Trigonal Sc2AuGa3 from first principles

The starting structure is a guess, made by putting other elements into another crystal's structure, and relaxing or resizing it with learned potentials.

Structure relaxed by r2SCAN in our DFT code. Relaxed separately: PBEsol (our DFT code).

Computing times, on virtual CPUs of a shared Intel Xeon server
Method | k-points | One run
r2SCAN (our DFT code) | 10×10×6 | 2.2 min on 1 CPU
PBEsol (our DFT code) | 10×10×6 | 90 s on 1 CPU
r2SCAN+SOC (our DFT code) | 10×10×6 | 2 min on 2 CPUs
HSE06 (our DFT code) | 8×8×5 | 85 s on 4 CPUs
One run is the wall time to compute the 6-atom cell from scratch, at fixed geometry with those k-points, plus any analysis of its bands, orbitals and charges, which differs between methods.

The plasma energy is the unscreened one, from the bands' slopes on the Fermi surface, which was sampled on a fine grid of its own, and not on the k-mesh. It is not the plasmon's energy, which is shifted by transitions between bands. Among metals that have been measured, Drude fits to optical data mostly come within 10% of such values for simple and noble metals. They are up to about 40% lower for transition metals and their compounds, and lower still for strongly correlated ones. The mean over directions is a root mean square, and can be far from the value in any one direction: here the values in the basal plane and along c differ by a factor of up to 1.7. Spin-orbit coupling can matter with Au: in tests on metals with 5d elements, it lowered the plasma energy by 5% typically and 17% at most. The resistivity is only the part that phonons cause in a perfect, ordered crystal, by the Boltzmann equation with harmonic phonons and no thermal expansion. In tests, half of 74 compounds measured 1.1 to 2 times r2SCAN's value, or 1.2 to 2.1 times PBEsol's, in part from their defects. A quarter measured more, carbides often several times as much, and a few about a third less than was computed. Spin-orbit coupling is left out, and can matter with Au: in tests with Ta, W, Re, Ir and Pt, leaving it out put the resistivity 4 to 36% low. The mean over directions is the inverse of the mean conductivity, and is near a polycrystal's value.

The crystal is trigonal (P3m1). Its primitive cell in JSON:
{"lattice_angstrom": [[4.3242, 0.0, 0.0], [-2.1621, 3.7448, 0.0], [0.0, 0.0, 6.7744]], "species": ["Sc", "Sc", "Ga", "Ga", "Ga", "Au"], "fractional": [[0.0, 0.0, 0.0032], [0.0, 0.0, 0.483], [0.3333, 0.6667, 0.7884], [0.6667, 0.3333, 0.2798], [0.6667, 0.3333, 0.6878], [0.3333, 0.6667, 0.1933]]}

Method | Formation energy (eV/atom) | Volume per atom (Å³) | Resistivity from phonons at 300 K (mean over directions), in μΩ cm | Drude plasma energy (mean over directions), in eV
r2SCAN | −0.748 | 18.28 | 36.3 | 2.27
PBEsol | −0.719 | 17.84 | 31.6 | 2.48

It has no band gap in r2SCAN, and the states at the Fermi level are mainly Sc d. It has none in HSE06 either. Local-orbital optB88-vdW in the program CP2K has no result, as it failed a test of convergence.

At 0 K, r2SCAN finds no imaginary vibration in a supercell of 192 atoms.